Relaxed structures from a DFT study of an adlayer of OH on Al-terminated RuAl(100)

They can include metastable forms and reference structures, such as a clean host or a free molecule. Learned potentials proposed many of the starting structures, and made any amorphous part.

A slab (Al48HORu36), relaxed in rev-vdW-DF2 with the first 48 atoms held:
86
Lattice="10.7907 0 0 -4.1503 9.9606 0 0 0 25" pbc="T T F"
Al 0 0 6
Al 4.15 0.83 6
Al 8.3 1.66 6
Al 1.66 2.49 6
Al 5.81 3.32 6
Al -0.83 4.15 6
Al 3.32 4.98 6
Al 7.471 5.81 6
Al 0.83 6.64 6
Al 4.98 7.471 6
Al -1.66 8.3 6
Al 2.49 9.131 6
Ru 2.075 0.415 7.496
Ru 6.225 1.245 7.496
Ru -0.415 2.075 7.496
Ru 3.735 2.905 7.496
Ru 7.886 3.735 7.496
Ru 1.245 4.565 7.496
Ru 5.395 5.395 7.496
Ru -1.245 6.225 7.496
Ru 2.905 7.056 7.496
Ru 7.055 7.886 7.496
Ru 0.415 8.716 7.496
Ru 4.565 9.546 7.496
Al 0 0 8.993
Al 4.15 0.83 8.993
Al 8.3 1.66 8.993
Al 1.66 2.49 8.993
Al 5.81 3.32 8.993
Al -0.83 4.15 8.993
Al 3.32 4.98 8.993
Al 7.471 5.81 8.993
Al 0.83 6.64 8.993
Al 4.98 7.471 8.993
Al -1.66 8.3 8.993
Al 2.49 9.131 8.993
Ru 2.075 0.415 10.489
Ru 6.225 1.245 10.489
Ru -0.415 2.075 10.489
Ru 3.735 2.905 10.489
Ru 7.886 3.735 10.489
Ru 1.245 4.565 10.489
Ru 5.395 5.395 10.489
Ru -1.245 6.225 10.489
Ru 2.905 7.056 10.489
Ru 7.055 7.886 10.489
Ru 0.415 8.716 10.489
Ru 4.565 9.546 10.489
Al 10.764 0.008 11.963
Al 4.174 0.813 11.977
Al 8.303 1.661 11.989
Al 1.635 2.506 11.977
Al 5.839 3.313 11.961
Al -0.818 4.14 11.983
Al 3.303 5.004 11.961
Al 7.475 5.806 11.963
Al 0.83 6.643 11.989
Al 4.974 7.473 11.963
Al -1.643 8.279 11.963
Al 2.476 9.138 11.983
Ru 2.067 0.403 13.428
Ru 3.743 2.917 13.421
Ru 7.892 3.733 13.529
Ru 5.399 5.401 13.518
Ru -1.243 6.219 13.526
Ru 2.901 7.061 13.53
Ru 7.051 7.878 13.515
Ru 4.558 9.545 13.526
Ru 6.196 1.244 13.592
Ru -0.379 2.076 13.602
Ru 1.255 4.537 13.593
Ru 0.402 8.75 13.602
Al 8.301 1.659 14.797
Al 5.786 3.331 14.775
Al -0.835 4.156 14.825
Al 3.34 4.962 14.775
Al 7.477 5.804 14.791
Al 0.829 6.64 14.797
Al 4.972 7.474 14.791
Al -1.683 8.309 14.778
Al 2.497 9.128 14.825
Al -4.133 9.943 14.778
Al 4.048 0.919 14.913
Al 1.781 2.429 14.913
O 2.926 1.69 16.344
H 2.498 1.048 16.945

A slab (Al48HORu36), relaxed in rev-vdW-DF2 with the first 48 atoms held:
86
Lattice="10.7907 0 0 -4.1503 9.9606 0 0 0 25" pbc="T T F"
Al 0 0 6
Al 4.15 0.83 6
Al 8.3 1.66 6
Al 1.66 2.49 6
Al 5.81 3.32 6
Al -0.83 4.15 6
Al 3.32 4.98 6
Al 7.471 5.81 6
Al 0.83 6.64 6
Al 4.98 7.471 6
Al -1.66 8.3 6
Al 2.49 9.131 6
Ru 2.075 0.415 7.496
Ru 6.225 1.245 7.496
Ru -0.415 2.075 7.496
Ru 3.735 2.905 7.496
Ru 7.886 3.735 7.496
Ru 1.245 4.565 7.496
Ru 5.395 5.395 7.496
Ru -1.245 6.225 7.496
Ru 2.905 7.056 7.496
Ru 7.055 7.886 7.496
Ru 0.415 8.716 7.496
Ru 4.565 9.546 7.496
Al 0 0 8.993
Al 4.15 0.83 8.993
Al 8.3 1.66 8.993
Al 1.66 2.49 8.993
Al 5.81 3.32 8.993
Al -0.83 4.15 8.993
Al 3.32 4.98 8.993
Al 7.471 5.81 8.993
Al 0.83 6.64 8.993
Al 4.98 7.471 8.993
Al -1.66 8.3 8.993
Al 2.49 9.131 8.993
Ru 2.075 0.415 10.489
Ru 6.225 1.245 10.489
Ru -0.415 2.075 10.489
Ru 3.735 2.905 10.489
Ru 7.886 3.735 10.489
Ru 1.245 4.565 10.489
Ru 5.395 5.395 10.489
Ru -1.245 6.225 10.489
Ru 2.905 7.056 10.489
Ru 7.055 7.886 10.489
Ru 0.415 8.716 10.489
Ru 4.565 9.546 10.489
Al 4.138 0.84 11.983
Al 8.272 1.667 11.961
Al 1.685 2.475 11.977
Al 5.808 3.32 11.989
Al -0.854 4.167 11.977
Al 3.347 4.973 11.963
Al 7.484 5.803 11.983
Al 0.813 6.662 11.963
Al 4.986 7.468 11.963
Al -1.66 8.299 11.989
Al 2.485 9.135 11.963
Al -4.133 9.937 11.961
Ru -0.423 2.063 13.421
Ru 1.253 4.578 13.428
Ru 6.218 1.247 13.529
Ru 5.402 5.396 13.526
Ru 2.91 7.063 13.515
Ru 7.06 7.88 13.529
Ru 0.413 8.722 13.526
Ru 4.561 9.54 13.518
Ru 2.065 0.443 13.593
Ru 3.699 2.905 13.602
Ru 7.915 3.737 13.593
Ru -1.232 6.192 13.602
Al 10.771 0.019 14.775
Al 4.155 0.825 14.825
Al 8.326 1.649 14.775
Al 5.81 3.321 14.797
Al 3.303 4.998 14.779
Al 7.464 5.813 14.825
Al 0.853 6.632 14.779
Al 4.989 7.467 14.791
Al -1.659 8.301 14.797
Al 2.483 9.137 14.791
Al 1.539 2.551 14.913
Al -0.727 4.062 14.913
O 0.396 3.292 16.344
H 0.821 3.929 16.951

A slab (Al48HORu36), relaxed in rev-vdW-DF2 with the first 48 atoms held:
86
Lattice="10.7907 0 0 -4.1503 9.9606 0 0 0 25" pbc="T T F"
Al 0 0 6
Al 4.15 0.83 6
Al 8.3 1.66 6
Al 1.66 2.49 6
Al 5.81 3.32 6
Al -0.83 4.15 6
Al 3.32 4.98 6
Al 7.471 5.81 6
Al 0.83 6.64 6
Al 4.98 7.471 6
Al -1.66 8.3 6
Al 2.49 9.131 6
Ru 2.075 0.415 7.496
Ru 6.225 1.245 7.496
Ru -0.415 2.075 7.496
Ru 3.735 2.905 7.496
Ru 7.886 3.735 7.496
Ru 1.245 4.565 7.496
Ru 5.395 5.395 7.496
Ru -1.245 6.225 7.496
Ru 2.905 7.056 7.496
Ru 7.055 7.886 7.496
Ru 0.415 8.716 7.496
Ru 4.565 9.546 7.496
Al 0 0 8.993
Al 4.15 0.83 8.993
Al 8.3 1.66 8.993
Al 1.66 2.49 8.993
Al 5.81 3.32 8.993
Al -0.83 4.15 8.993
Al 3.32 4.98 8.993
Al 7.471 5.81 8.993
Al 0.83 6.64 8.993
Al 4.98 7.471 8.993
Al -1.66 8.3 8.993
Al 2.49 9.131 8.993
Ru 2.075 0.415 10.489
Ru 6.225 1.245 10.489
Ru -0.415 2.075 10.489
Ru 3.735 2.905 10.489
Ru 7.886 3.735 10.489
Ru 1.245 4.565 10.489
Ru 5.395 5.395 10.489
Ru -1.245 6.225 10.489
Ru 2.905 7.056 10.489
Ru 7.055 7.886 10.489
Ru 0.415 8.716 10.489
Ru 4.565 9.546 10.489
Al 4.15 0.829 11.966
Al 8.3 1.672 11.975
Al 1.658 2.49 11.966
Al 5.816 3.323 11.972
Al -0.832 4.148 11.973
Al 3.327 4.984 11.972
Al 7.471 5.807 11.989
Al 0.824 6.638 11.973
Al 4.978 7.472 11.971
Al -1.661 8.298 11.97
Al 2.491 9.129 11.968
Al 6.64 9.953 11.972
Ru 2.076 0.415 13.526
Ru 6.224 1.244 13.524
Ru -0.412 2.068 13.529
Ru 3.734 2.903 13.523
Ru 1.254 4.564 13.528
Ru 5.415 5.402 13.53
Ru -1.265 6.219 13.53
Ru 2.9 7.056 13.534
Ru 7.058 7.862 13.532
Ru 0.414 8.717 13.528
Ru 4.561 9.551 13.531
Ru 7.883 3.763 13.559
Al 4.15 0.83 14.794
Al 8.297 1.68 14.79
Al 1.66 2.489 14.795
Al 5.806 3.325 14.786
Al -0.822 4.153 14.79
Al 3.345 4.985 14.787
Al 0.806 6.634 14.787
Al 4.985 7.469 14.792
Al -1.667 8.293 14.789
Al 2.489 9.131 14.797
Al 6.645 9.934 14.787
Al 7.467 5.829 15.055
O 7.432 6.045 16.804
H 7.531 5.297 17.409

A slab (Al48H4O4Ru36), relaxed in rev-vdW-DF2 with the first 48 atoms held:
92
Lattice="10.7907 0 0 -4.1503 9.9606 0 0 0 25" pbc="T T F"
Al 0 0 6
Al 4.15 0.83 6
Al 8.3 1.66 6
Al 1.66 2.49 6
Al 5.81 3.32 6
Al -0.83 4.15 6
Al 3.32 4.98 6
Al 7.471 5.81 6
Al 0.83 6.64 6
Al 4.98 7.471 6
Al -1.66 8.3 6
Al 2.49 9.131 6
Ru 2.075 0.415 7.496
Ru 6.225 1.245 7.496
Ru -0.415 2.075 7.496
Ru 3.735 2.905 7.496
Ru 7.886 3.735 7.496
Ru 1.245 4.565 7.496
Ru 5.395 5.395 7.496
Ru -1.245 6.225 7.496
Ru 2.905 7.056 7.496
Ru 7.055 7.886 7.496
Ru 0.415 8.716 7.496
Ru 4.565 9.546 7.496
Al 0 0 8.993
Al 4.15 0.83 8.993
Al 8.3 1.66 8.993
Al 1.66 2.49 8.993
Al 5.81 3.32 8.993
Al -0.83 4.15 8.993
Al 3.32 4.98 8.993
Al 7.471 5.81 8.993
Al 0.83 6.64 8.993
Al 4.98 7.471 8.993
Al -1.66 8.3 8.993
Al 2.49 9.131 8.993
Ru 2.075 0.415 10.489
Ru 6.225 1.245 10.489
Ru -0.415 2.075 10.489
Ru 3.735 2.905 10.489
Ru 7.886 3.735 10.489
Ru 1.245 4.565 10.489
Ru 5.395 5.395 10.489
Ru -1.245 6.225 10.489
Ru 2.905 7.056 10.489
Ru 7.055 7.886 10.489
Ru 0.415 8.716 10.489
Ru 4.565 9.546 10.489
Al 0 0.001 12.036
Al 4.077 0.879 11.967
Al 8.373 1.611 11.967
Al 1.661 2.491 12.036
Al 5.737 3.369 11.967
Al -0.757 4.101 11.967
Al 3.321 4.981 12.036
Al 7.397 5.859 11.967
Al 0.903 6.592 11.967
Al 4.981 7.471 12.036
Al -1.733 8.349 11.967
Al 2.563 9.082 11.967
Ru 6.224 1.243 13.316
Ru 7.884 3.734 13.316
Ru -1.246 6.224 13.316
Ru 0.414 8.714 13.316
Ru 2.111 0.394 13.642
Ru -0.449 2.1 13.642
Ru 3.771 2.884 13.642
Ru 1.211 4.59 13.642
Ru 5.431 5.374 13.642
Ru 2.871 7.08 13.642
Ru 7.092 7.864 13.642
Ru 4.531 9.571 13.642
Al 0.001 0.002 14.853
Al 4.276 0.751 14.865
Al 8.179 1.746 14.865
Al 1.661 2.492 14.853
Al 5.936 3.241 14.865
Al -0.952 4.236 14.865
Al 3.322 4.982 14.853
Al 7.596 5.731 14.865
Al 0.709 6.726 14.865
Al 4.982 7.472 14.853
Al -1.534 8.221 14.865
Al 2.369 9.216 14.865
O 5.405 0.014 16.321
O 7.064 2.504 16.321
O -2.066 4.995 16.321
O -0.406 7.484 16.321
H 6.602 1.81 16.841
H 8.263 4.302 16.841
H -0.868 6.791 16.84
H 0.792 9.282 16.841

A slab (Al48H4O4Ru36), relaxed in rev-vdW-DF2 with the first 48 atoms held:
92
Lattice="10.7907 0 0 -4.1503 9.9606 0 0 0 25" pbc="T T F"
Al 0 0 6
Al 4.15 0.83 6
Al 8.3 1.66 6
Al 1.66 2.49 6
Al 5.81 3.32 6
Al -0.83 4.15 6
Al 3.32 4.98 6
Al 7.471 5.81 6
Al 0.83 6.64 6
Al 4.98 7.471 6
Al -1.66 8.3 6
Al 2.49 9.131 6
Ru 2.075 0.415 7.496
Ru 6.225 1.245 7.496
Ru -0.415 2.075 7.496
Ru 3.735 2.905 7.496
Ru 7.886 3.735 7.496
Ru 1.245 4.565 7.496
Ru 5.395 5.395 7.496
Ru -1.245 6.225 7.496
Ru 2.905 7.056 7.496
Ru 7.055 7.886 7.496
Ru 0.415 8.716 7.496
Ru 4.565 9.546 7.496
Al 0 0 8.993
Al 4.15 0.83 8.993
Al 8.3 1.66 8.993
Al 1.66 2.49 8.993
Al 5.81 3.32 8.993
Al -0.83 4.15 8.993
Al 3.32 4.98 8.993
Al 7.471 5.81 8.993
Al 0.83 6.64 8.993
Al 4.98 7.471 8.993
Al -1.66 8.3 8.993
Al 2.49 9.131 8.993
Ru 2.075 0.415 10.489
Ru 6.225 1.245 10.489
Ru -0.415 2.075 10.489
Ru 3.735 2.905 10.489
Ru 7.886 3.735 10.489
Ru 1.245 4.565 10.489
Ru 5.395 5.395 10.489
Ru -1.245 6.225 10.489
Ru 2.905 7.056 10.489
Ru 7.055 7.886 10.489
Ru 0.415 8.716 10.489
Ru 4.565 9.546 10.489
Al 0.058 0.036 11.988
Al 4.102 0.779 11.975
Al 8.323 1.709 11.975
Al 1.617 2.464 12.001
Al 5.833 3.375 11.954
Al -0.844 4.122 11.979
Al 3.329 5.016 11.997
Al 7.46 5.777 11.975
Al 0.849 6.677 11.987
Al 4.967 7.418 11.978
Al -1.628 8.329 11.984
Al 2.455 9.079 11.98
Ru 4.573 9.548 13.34
Ru 6.186 1.252 13.392
Ru 3.746 2.875 13.401
Ru 1.239 4.575 13.448
Ru 7.066 7.882 13.436
Ru -1.241 6.226 13.518
Ru 7.896 3.707 13.567
Ru 5.351 5.417 13.625
Ru 0.444 8.749 13.6
Ru 2.067 0.46 13.655
Ru -0.434 2.017 13.691
Ru 2.957 7.063 13.688
Al 5.8 3.304 14.729
Al -0.807 4.15 14.795
Al 7.464 5.818 14.774
Al 0.838 6.638 14.796
Al -1.668 8.306 14.781
Al 8.192 1.549 14.881
Al 1.705 2.597 14.931
Al 3.247 4.845 14.943
Al 5.068 7.584 14.93
Al 2.563 9.225 14.866
Al 6.59 9.843 14.936
Al 4.173 0.855 14.986
O 7.426 0.393 16.318
O 2.582 3.624 16.335
O 5.724 8.777 16.328
O 4.475 1.253 16.729
H 6.669 0.797 16.802
H 3.271 3.069 16.77
H 5.003 9.252 16.798
H 4.064 0.707 17.419

A slab (Al48H6O6Ru36), relaxed in rev-vdW-DF2 with the first 48 atoms held:
96
Lattice="10.7907 0 0 -4.1503 9.9606 0 0 0 25" pbc="T T F"
Al 0 0 6
Al 4.15 0.83 6
Al 8.3 1.66 6
Al 1.66 2.49 6
Al 5.81 3.32 6
Al -0.83 4.15 6
Al 3.32 4.98 6
Al 7.471 5.81 6
Al 0.83 6.64 6
Al 4.98 7.471 6
Al -1.66 8.3 6
Al 2.49 9.131 6
Ru 2.075 0.415 7.496
Ru 6.225 1.245 7.496
Ru -0.415 2.075 7.496
Ru 3.735 2.905 7.496
Ru 7.886 3.735 7.496
Ru 1.245 4.565 7.496
Ru 5.395 5.395 7.496
Ru -1.245 6.225 7.496
Ru 2.905 7.056 7.496
Ru 7.055 7.886 7.496
Ru 0.415 8.716 7.496
Ru 4.565 9.546 7.496
Al 0 0 8.993
Al 4.15 0.83 8.993
Al 8.3 1.66 8.993
Al 1.66 2.49 8.993
Al 5.81 3.32 8.993
Al -0.83 4.15 8.993
Al 3.32 4.98 8.993
Al 7.471 5.81 8.993
Al 0.83 6.64 8.993
Al 4.98 7.471 8.993
Al -1.66 8.3 8.993
Al 2.49 9.131 8.993
Ru 2.075 0.415 10.489
Ru 6.225 1.245 10.489
Ru -0.415 2.075 10.489
Ru 3.735 2.905 10.489
Ru 7.886 3.735 10.489
Ru 1.245 4.565 10.489
Ru 5.395 5.395 10.489
Ru -1.245 6.225 10.489
Ru 2.905 7.056 10.489
Ru 7.055 7.886 10.489
Ru 0.415 8.716 10.489
Ru 4.565 9.546 10.489
Al 0.038 0.078 11.992
Al 4.11 0.762 12.002
Al 8.319 1.723 12.002
Al 1.624 2.433 12.007
Al 5.85 3.374 11.976
Al -0.85 4.075 11.986
Al 3.363 5.023 12.004
Al 7.422 5.746 11.98
Al 0.891 6.7 11.995
Al 4.923 7.416 11.984
Al -1.616 8.375 11.988
Al 2.442 9.077 12.006
Ru -1.241 6.227 13.322
Ru 7.047 7.895 13.332
Ru 6.189 1.248 13.41
Ru 3.753 2.872 13.396
Ru 1.251 4.567 13.372
Ru 4.561 9.554 13.353
Ru 2.063 0.418 13.682
Ru -0.434 2.07 13.724
Ru 7.939 3.759 13.665
Ru 5.386 5.437 13.665
Ru 2.91 7.041 13.725
Ru 0.413 8.688 13.684
Al 5.814 3.31 14.745
Al 8.198 1.55 14.916
Al 1.711 2.594 14.916
Al -0.729 4.26 14.922
Al 3.248 4.841 14.935
Al 7.536 5.925 14.862
Al 0.766 6.527 14.922
Al 5.05 7.594 14.899
Al -1.737 8.202 14.867
Al 2.556 9.218 14.901
Al 6.574 9.857 14.9
Al 4.166 0.831 15.003
O 7.428 0.392 16.343
O 2.597 3.611 16.31
O -0.098 5.467 16.303
O -2.495 7.045 16.308
O 5.829 8.707 16.34
O 4.457 1.274 16.738
H 3.28 3.049 16.746
H 6.673 0.797 16.83
H -0.821 5.941 16.772
H 7.599 7.505 16.826
H 5.149 9.159 16.885
H 4.05 0.735 17.435

A slab (Al48H6O6Ru36), relaxed in rev-vdW-DF2 with the first 48 atoms held:
96
Lattice="10.7907 0 0 -4.1503 9.9606 0 0 0 25" pbc="T T F"
Al 0 0 6
Al 4.15 0.83 6
Al 8.3 1.66 6
Al 1.66 2.49 6
Al 5.81 3.32 6
Al -0.83 4.15 6
Al 3.32 4.98 6
Al 7.471 5.81 6
Al 0.83 6.64 6
Al 4.98 7.471 6
Al -1.66 8.3 6
Al 2.49 9.131 6
Ru 2.075 0.415 7.496
Ru 6.225 1.245 7.496
Ru -0.415 2.075 7.496
Ru 3.735 2.905 7.496
Ru 7.886 3.735 7.496
Ru 1.245 4.565 7.496
Ru 5.395 5.395 7.496
Ru -1.245 6.225 7.496
Ru 2.905 7.056 7.496
Ru 7.055 7.886 7.496
Ru 0.415 8.716 7.496
Ru 4.565 9.546 7.496
Al 0 0 8.993
Al 4.15 0.83 8.993
Al 8.3 1.66 8.993
Al 1.66 2.49 8.993
Al 5.81 3.32 8.993
Al -0.83 4.15 8.993
Al 3.32 4.98 8.993
Al 7.471 5.81 8.993
Al 0.83 6.64 8.993
Al 4.98 7.471 8.993
Al -1.66 8.3 8.993
Al 2.49 9.131 8.993
Ru 2.075 0.415 10.489
Ru 6.225 1.245 10.489
Ru -0.415 2.075 10.489
Ru 3.735 2.905 10.489
Ru 7.886 3.735 10.489
Ru 1.245 4.565 10.489
Ru 5.395 5.395 10.489
Ru -1.245 6.225 10.489
Ru 2.905 7.056 10.489
Ru 7.055 7.886 10.489
Ru 0.415 8.716 10.489
Ru 4.565 9.546 10.489
Al 0.034 0.037 11.989
Al 4.118 0.777 11.962
Al 8.338 1.719 11.998
Al 1.632 2.453 11.99
Al 5.856 3.386 11.994
Al -0.854 4.085 11.997
Al 3.355 5.041 12.005
Al 7.419 5.756 11.994
Al 0.867 6.678 11.99
Al 4.944 7.409 12.004
Al -1.637 8.353 11.964
Al 2.454 9.088 11.991
Ru 6.212 1.278 13.399
Ru 3.774 2.907 13.392
Ru 1.25 4.565 13.38
Ru -1.274 6.217 13.373
Ru 7.058 7.856 13.42
Ru 4.562 9.545 13.356
Ru 2.037 0.455 13.612
Ru 7.911 3.741 13.639
Ru 0.448 8.67 13.622
Ru -0.396 2.053 13.727
Ru 5.376 5.4 13.662
Ru 2.892 7.076 13.744
Al 4.164 0.833 14.725
Al -1.691 8.285 14.728
Al 8.244 1.581 14.892
Al 1.76 2.625 14.938
Al -0.752 4.221 14.917
Al 3.251 4.898 14.926
Al 0.728 6.496 14.946
Al 5.046 7.564 14.926
Al 2.56 9.278 14.914
Al 6.568 9.822 14.924
Al 5.824 3.306 14.984
Al 7.478 5.832 14.992
O 7.477 0.479 16.334
O 2.657 3.683 16.31
O -0.175 5.432 16.293
O 5.752 8.737 16.338
O 5.571 2.902 16.728
H -0.98 5.806 16.741
O 7.922 6.043 16.723
H 6.817 1.021 16.827
H 3.431 3.275 16.764
H 5.057 9.215 16.842
H 7.416 6.686 17.246
H 5.97 3.502 17.381

A slab (Al48H6O6Ru36), relaxed in rev-vdW-DF2 with the first 48 atoms held:
96
Lattice="10.7907 0 0 -4.1503 9.9606 0 0 0 25" pbc="T T F"
Al 0 0 6
Al 4.15 0.83 6
Al 8.3 1.66 6
Al 1.66 2.49 6
Al 5.81 3.32 6
Al -0.83 4.15 6
Al 3.32 4.98 6
Al 7.471 5.81 6
Al 0.83 6.64 6
Al 4.98 7.471 6
Al -1.66 8.3 6
Al 2.49 9.131 6
Ru 2.075 0.415 7.496
Ru 6.225 1.245 7.496
Ru -0.415 2.075 7.496
Ru 3.735 2.905 7.496
Ru 7.886 3.735 7.496
Ru 1.245 4.565 7.496
Ru 5.395 5.395 7.496
Ru -1.245 6.225 7.496
Ru 2.905 7.056 7.496
Ru 7.055 7.886 7.496
Ru 0.415 8.716 7.496
Ru 4.565 9.546 7.496
Al 0 0 8.993
Al 4.15 0.83 8.993
Al 8.3 1.66 8.993
Al 1.66 2.49 8.993
Al 5.81 3.32 8.993
Al -0.83 4.15 8.993
Al 3.32 4.98 8.993
Al 7.471 5.81 8.993
Al 0.83 6.64 8.993
Al 4.98 7.471 8.993
Al -1.66 8.3 8.993
Al 2.49 9.131 8.993
Ru 2.075 0.415 10.489
Ru 6.225 1.245 10.489
Ru -0.415 2.075 10.489
Ru 3.735 2.905 10.489
Ru 7.886 3.735 10.489
Ru 1.245 4.565 10.489
Ru 5.395 5.395 10.489
Ru -1.245 6.225 10.489
Ru 2.905 7.056 10.489
Ru 7.055 7.886 10.489
Ru 0.415 8.716 10.489
Ru 4.565 9.546 10.489
Al 0.047 0.07 11.998
Al 4.104 0.76 11.998
Al 8.347 1.73 11.998
Al 1.614 2.42 11.998
Al 5.857 3.39 11.998
Al -0.877 4.08 11.998
Al 3.367 5.05 11.998
Al 7.424 5.741 11.998
Al 0.877 6.711 11.998
Al 4.934 7.401 11.998
Al -1.613 8.37 11.998
Al 2.444 9.061 11.998
Ru 6.224 1.246 13.345
Ru 3.734 2.906 13.345
Ru 1.244 4.566 13.345
Ru -1.246 6.226 13.345
Ru 7.054 7.886 13.345
Ru 4.564 9.547 13.345
Ru 2.077 0.414 13.714
Ru -0.413 2.074 13.715
Ru 7.888 3.734 13.715
Ru 5.397 5.394 13.715
Ru 2.907 7.054 13.715
Ru 0.417 8.714 13.714
Al 4.226 0.938 14.9
Al 8.231 1.549 14.899
Al 1.736 2.597 14.9
Al 5.741 3.21 14.899
Al -0.754 4.258 14.899
Al 3.251 4.87 14.899
Al 7.546 5.918 14.899
Al 0.76 6.53 14.899
Al 5.056 7.578 14.899
Al -1.73 8.19 14.899
Al 2.566 9.238 14.899
Al 6.571 9.85 14.899
O 7.482 0.408 16.341
O 4.99 2.069 16.34
O 2.501 3.728 16.34
O 0.01 5.389 16.34
O -2.479 7.049 16.34
O 5.82 8.71 16.34
H 6.789 0.87 16.861
H 4.296 2.532 16.859
H 1.809 4.189 16.863
H -0.685 5.853 16.858
H 7.619 7.51 16.862
H 5.126 9.172 16.859

A slab (Al48H8O8Ru36), relaxed in rev-vdW-DF2 with the first 48 atoms held:
100
Lattice="10.7907 0 0 -4.1503 9.9606 0 0 0 25" pbc="T T F"
Al 0 0 6
Al 4.15 0.83 6
Al 8.3 1.66 6
Al 1.66 2.49 6
Al 5.81 3.32 6
Al -0.83 4.15 6
Al 3.32 4.98 6
Al 7.471 5.81 6
Al 0.83 6.64 6
Al 4.98 7.471 6
Al -1.66 8.3 6
Al 2.49 9.131 6
Ru 2.075 0.415 7.496
Ru 6.225 1.245 7.496
Ru -0.415 2.075 7.496
Ru 3.735 2.905 7.496
Ru 7.886 3.735 7.496
Ru 1.245 4.565 7.496
Ru 5.395 5.395 7.496
Ru -1.245 6.225 7.496
Ru 2.905 7.056 7.496
Ru 7.055 7.886 7.496
Ru 0.415 8.716 7.496
Ru 4.565 9.546 7.496
Al 0 0 8.993
Al 4.15 0.83 8.993
Al 8.3 1.66 8.993
Al 1.66 2.49 8.993
Al 5.81 3.32 8.993
Al -0.83 4.15 8.993
Al 3.32 4.98 8.993
Al 7.471 5.81 8.993
Al 0.83 6.64 8.993
Al 4.98 7.471 8.993
Al -1.66 8.3 8.993
Al 2.49 9.131 8.993
Ru 2.075 0.415 10.489
Ru 6.225 1.245 10.489
Ru -0.415 2.075 10.489
Ru 3.735 2.905 10.489
Ru 7.886 3.735 10.489
Ru 1.245 4.565 10.489
Ru 5.395 5.395 10.489
Ru -1.245 6.225 10.489
Ru 2.905 7.056 10.489
Ru 7.055 7.886 10.489
Ru 0.415 8.716 10.489
Ru 4.565 9.546 10.489
Al 4.151 0.83 11.911
Al 5.811 3.321 11.911
Al 7.471 5.811 11.911
Al -1.66 8.301 11.911
Al 10.741 0.032 12.035
Al 8.349 1.627 12.035
Al 1.611 2.522 12.035
Al -0.781 4.117 12.035
Al 3.271 5.013 12.035
Al 0.879 6.607 12.035
Al 4.931 7.503 12.035
Al 2.539 9.098 12.035
Ru 2.129 0.377 13.416
Ru 6.169 1.28 13.416
Ru 3.789 2.867 13.416
Ru 7.829 3.77 13.416
Ru 5.449 5.357 13.416
Ru -1.302 6.261 13.416
Ru 7.11 7.847 13.416
Ru 0.358 8.751 13.416
Ru -0.414 2.076 13.732
Ru 1.246 4.566 13.732
Ru 2.906 7.056 13.732
Ru 4.566 9.547 13.732
Al 8.166 1.752 14.911
Al 1.797 2.401 14.911
Al -0.965 4.242 14.911
Al 3.457 4.892 14.911
Al 0.695 6.733 14.911
Al 5.117 7.382 14.911
Al 2.355 9.223 14.911
Al -4.013 9.872 14.911
Al 4.153 0.835 15.013
Al 5.814 3.325 15.013
Al 7.474 5.815 15.013
Al -1.657 8.305 15.013
O 2.894 1.677 16.356
O 7.075 2.486 16.357
O 4.554 4.167 16.356
O -2.055 4.976 16.356
O 6.214 6.657 16.356
O -0.395 7.466 16.357
O -2.917 9.147 16.356
O 1.265 9.957 16.357
H 2.421 1.002 16.893
H 6.634 1.79 16.893
H 4.081 3.492 16.892
H 8.294 4.28 16.893
H 5.742 5.983 16.893
H -0.836 6.77 16.893
H -3.389 8.472 16.892
H 0.824 9.261 16.893

A slab (Al48H8O8Ru36), relaxed in rev-vdW-DF2 with the first 48 atoms held:
100
Lattice="10.7907 0 0 -4.1503 9.9606 0 0 0 25" pbc="T T F"
Al 0 0 6
Al 4.15 0.83 6
Al 8.3 1.66 6
Al 1.66 2.49 6
Al 5.81 3.32 6
Al -0.83 4.15 6
Al 3.32 4.98 6
Al 7.471 5.81 6
Al 0.83 6.64 6
Al 4.98 7.471 6
Al -1.66 8.3 6
Al 2.49 9.131 6
Ru 2.075 0.415 7.496
Ru 6.225 1.245 7.496
Ru -0.415 2.075 7.496
Ru 3.735 2.905 7.496
Ru 7.886 3.735 7.496
Ru 1.245 4.565 7.496
Ru 5.395 5.395 7.496
Ru -1.245 6.225 7.496
Ru 2.905 7.056 7.496
Ru 7.055 7.886 7.496
Ru 0.415 8.716 7.496
Ru 4.565 9.546 7.496
Al 0 0 8.993
Al 4.15 0.83 8.993
Al 8.3 1.66 8.993
Al 1.66 2.49 8.993
Al 5.81 3.32 8.993
Al -0.83 4.15 8.993
Al 3.32 4.98 8.993
Al 7.471 5.81 8.993
Al 0.83 6.64 8.993
Al 4.98 7.471 8.993
Al -1.66 8.3 8.993
Al 2.49 9.131 8.993
Ru 2.075 0.415 10.489
Ru 6.225 1.245 10.489
Ru -0.415 2.075 10.489
Ru 3.735 2.905 10.489
Ru 7.886 3.735 10.489
Ru 1.245 4.565 10.489
Ru 5.395 5.395 10.489
Ru -1.245 6.225 10.489
Ru 2.905 7.056 10.489
Ru 7.055 7.886 10.489
Ru 0.415 8.716 10.489
Ru 4.565 9.546 10.489
Al 0.035 0.064 12.005
Al 4.095 0.792 12.019
Al 8.325 1.688 12.019
Al 1.651 2.43 12.027
Al 5.847 3.357 11.984
Al -0.838 4.071 11.995
Al 3.366 5.004 11.994
Al 7.455 5.755 11.956
Al 0.873 6.696 11.965
Al 4.927 7.431 11.96
Al -1.651 8.377 11.998
Al 2.442 9.117 11.995
Ru -1.233 6.229 13.319
Ru 6.175 1.283 13.431
Ru 1.287 4.58 13.37
Ru 6.993 7.86 13.374
Ru 4.565 9.498 13.387
Ru 3.784 2.926 13.481
Ru 5.428 5.422 13.511
Ru 7.919 3.732 13.64
Ru 2.896 7.054 13.601
Ru 0.404 8.699 13.644
Ru 2.054 0.414 13.703
Ru -0.415 2.065 13.736
Al 7.576 5.895 14.839
Al 8.199 1.529 14.916
Al 1.754 2.608 14.941
Al -0.745 4.265 14.879
Al 0.767 6.554 14.871
Al -1.747 8.19 14.865
Al 2.54 9.217 14.881
Al 6.554 9.82 14.925
Al 4.164 0.837 15.027
Al 5.837 3.371 14.974
Al 3.339 4.964 15.094
Al 4.951 7.404 15.102
O 7.421 0.364 16.323
O 2.366 3.772 16.326
O -0.016 5.424 16.303
O -2.457 7.019 16.302
O 5.817 8.692 16.345
O 4.28 6.08 16.359
O 5.7 3.651 16.724
H 6.655 0.738 16.827
O 4.593 0.958 16.771
H 4.903 5.467 16.83
H -0.728 5.89 16.797
H 1.68 4.227 16.86
H 7.648 7.458 16.852
H 5.164 9.133 16.932
H 5.191 2.943 17.168
H 4.011 0.553 17.432
